Relaxed surfaces of HoPbPd2 (Fm-3m)

Miller indices refer to the conventional cell with roughly a = 6.8 Å. A slab's termination, or an adsorbate's site, needn't be the most stable one. Unless it was free, the lattice is the bulk crystal's, which may come from another functional.

A (110) slab (3 Ho, 3 Pb and 6 Pd atoms), relaxed in RPBE:
12
Lattice="4.9181 0 0 0 6.9552 0 0 0 20.2581" pbc="T T F"
Pb 0 3.478 7.53
Ho 0 0 7.709
Pd 2.459 1.772 7.796
Pd 2.459 5.183 7.796
Pb 2.459 0 10.129
Pd 0 1.711 10.129
Ho 2.459 3.478 10.129
Pd 0 5.244 10.129
Ho 0 0 12.549
Pd 2.459 1.772 12.462
Pd 2.459 5.183 12.462
Pb 0 3.478 12.728

A (110) slab with C added as an adsorbate (1 C, 6 Ho, 6 Pb and 12 Pd atoms), relaxed in RPBE with the first 16 atoms held:
25
Lattice="4.9181 6.9552 0 -4.9181 6.9552 0 0 0 20.2581" pbc="T T F"
Pb 0 3.478 6.28
Pb 0 10.433 6.28
Ho 0 0 6.459
Pd -2.459 5.183 6.546
Pd 2.459 5.183 6.546
Ho 0 6.955 6.459
Pd -2.459 8.727 6.546
Pd 2.459 8.727 6.546
Pd 0 1.711 8.879
Ho -2.459 3.478 8.879
Ho 2.459 3.478 8.879
Pd 0 5.244 8.879
Pb -2.459 6.955 8.879
Pb 2.459 6.955 8.879
Pd 0 8.666 8.879
Pd 0 12.199 8.879
Pd 2.459 5.14 11.21
Pd 2.459 8.77 11.21
Ho -4.86 6.955 11.331
Ho -0.058 6.955 11.331
Pb 0 3.478 11.461
Pd -2.459 4.915 11.452
Pd -2.459 8.995 11.452
Pb 0 10.433 11.461
C -2.459 6.955 11.651

A (110) slab (6 Ho, 6 Pb and 12 Pd atoms), relaxed in RPBE with the first 16 atoms held:
24
Lattice="4.9181 6.9552 0 -4.9181 6.9552 0 0 0 20.2581" pbc="T T F"
Pb 0 3.478 6.28
Pb 0 10.433 6.28
Ho 0 0 6.459
Pd -2.459 5.183 6.546
Pd 2.459 5.183 6.546
Ho 0 6.955 6.459
Pd -2.459 8.727 6.546
Pd 2.459 8.727 6.546
Pd 0 1.711 8.879
Ho -2.459 3.478 8.879
Ho 2.459 3.478 8.879
Pd 0 5.244 8.879
Pb -2.459 6.955 8.879
Pb 2.459 6.955 8.879
Pd 0 8.666 8.879
Pd 0 12.199 8.879
Pd -2.459 5.182 11.209
Pd 2.459 5.182 11.209
Pd -2.459 8.729 11.209
Pd 2.459 8.728 11.209
Ho 0 0 11.294
Ho 0 6.955 11.294
Pb 0 3.478 11.458
Pb 0 10.433 11.458

A (110) slab with CH3 added as an adsorbate (1 C, 3 H, 6 Ho, 6 Pb and 12 Pd atoms), relaxed in RPBE with the first 16 atoms held:
28
Lattice="4.9181 6.9552 0 -4.9181 6.9552 0 0 0 20.2581" pbc="T T F"
Pb 0 3.478 6.28
Pb 0 10.433 6.28
Ho 0 0 6.459
Pd -2.459 5.183 6.546
Pd 2.459 5.183 6.546
Ho 0 6.955 6.459
Pd -2.459 8.727 6.546
Pd 2.459 8.727 6.546
Pd 0 1.711 8.879
Ho -2.459 3.478 8.879
Ho 2.459 3.478 8.879
Pd 0 5.244 8.879
Pb -2.459 6.955 8.879
Pb 2.459 6.955 8.879
Pd 0 8.666 8.879
Pd 0 12.199 8.879
Pd 2.443 5.078 11.121
Pd -2.505 5.203 11.203
Pd -2.527 8.748 11.225
Ho -0.076 6.972 11.298
Pb -0.042 3.547 11.376
Ho 4.844 6.99 11.367
Pd 2.293 8.522 11.433
Pb 0.001 10.435 11.449
C 3.329 7.724 13.277
H -0.605 1.231 13.525
H 3.407 6.629 13.459
H 2.651 8.093 14.057

A (110) slab with CH3 added as an adsorbate (1 C, 3 H, 6 Ho, 6 Pb and 12 Pd atoms), relaxed in RPBE with the first 16 atoms held:
28
Lattice="4.9181 6.9552 0 -4.9181 6.9552 0 0 0 20.2581" pbc="T T F"
Pb 0 3.478 6.28
Pb 0 10.433 6.28
Ho 0 0 6.459
Pd -2.459 5.183 6.546
Pd 2.459 5.183 6.546
Ho 0 6.955 6.459
Pd -2.459 8.727 6.546
Pd 2.459 8.727 6.546
Pd 0 1.711 8.879
Ho -2.459 3.478 8.879
Ho 2.459 3.478 8.879
Pd 0 5.244 8.879
Pb -2.459 6.955 8.879
Pb 2.459 6.955 8.879
Pd 0 8.666 8.879
Pd 0 12.199 8.879
Pd -2.436 5.146 11.17
Pd 2.436 5.146 11.17
Pd -2.437 8.771 11.167
Pd 2.437 8.771 11.167
Ho 0 6.957 11.287
Pb 0 3.486 11.423
Pb 0 10.432 11.423
Ho 0 0.007 11.658
C 0 0.045 14.007
H -4.032 7.527 14.409
H 4.032 7.527 14.409
H 0 12.945 14.458
